Relaxed crystal structures

MoTe2 (R-3m), relaxed in r2SCAN+rVV10:
{"group": "R-3m", "cell": {"a": 3.544, "c": 43.01}, "sites": [["Mo", "6c", 0, 0, 0.0843], ["Te", "6c", 0, 0, 0.2073], ["Te", "6c", 0, 0, 0.2907]]}

WAsTe (R-3m), relaxed in r2SCAN+rVV10:
{"group": "R-3m", "cell": {"a": 3.517, "c": 37.539}, "sites": [["As", "6c", 0, 0, 0.0319], ["W", "6c", 0, 0, 0.2621], ["Te", "6c", 0, 0, 0.1198]]}

W3AsTe5 (R-3m), relaxed in r2SCAN+rVV10:
{"group": "R-3m", "cell": {"a": 3.532, "c": 122.81}, "sites": [["As", "6c", 0, 0, 0.0098], ["W", "6c", 0, 0, 0.3116], ["Te", "6c", 0, 0, 0.0365], ["Te", "6c", 0, 0, 0.2682], ["W", "6c", 0, 0, 0.0798], ["Te", "6c", 0, 0, 0.2389], ["Te", "6c", 0, 0, 0.123], ["W", "6c", 0, 0, 0.1956], ["Te", "6c", 0, 0, 0.1524]]}

W3AsTe5 (C2/m), relaxed in r2SCAN+rVV10:
{"group": "C2/m", "cell": {"a": 15.47, "b": 10.402, "c": 6.331, "beta": 119.31}, "sites": [["W", "4i", 0.2582, 0, 0.8366], ["W", "8j", 0.2581, 0.3368, 0.8311], ["Te", "4i", 0.3552, 0, 0.5553], ["Te", "8j", 0.3548, 0.3364, 0.5507], ["Te", "8j", 0.4036, 0.1709, 1.1063], ["As", "4i", 0.3898, 0.5, 1.0847]]}

W3AsTe5 (C2/m), relaxed in r2SCAN+rVV10:
{"group": "C2/m", "cell": {"a": 15.703, "b": 10.473, "c": 6.314, "beta": 119.69}, "sites": [["W", "4i", 0.2548, 0, 0.8309], ["W", "8j", 0.26, 0.3366, 0.8336], ["As", "4i", 0.3234, 0, 0.5227], ["Te", "8j", 0.3531, 0.3301, 0.55], ["Te", "8j", 0.4008, 0.1636, 0.1105], ["Te", "4i", 0.4059, 0.5, 0.1156]]}
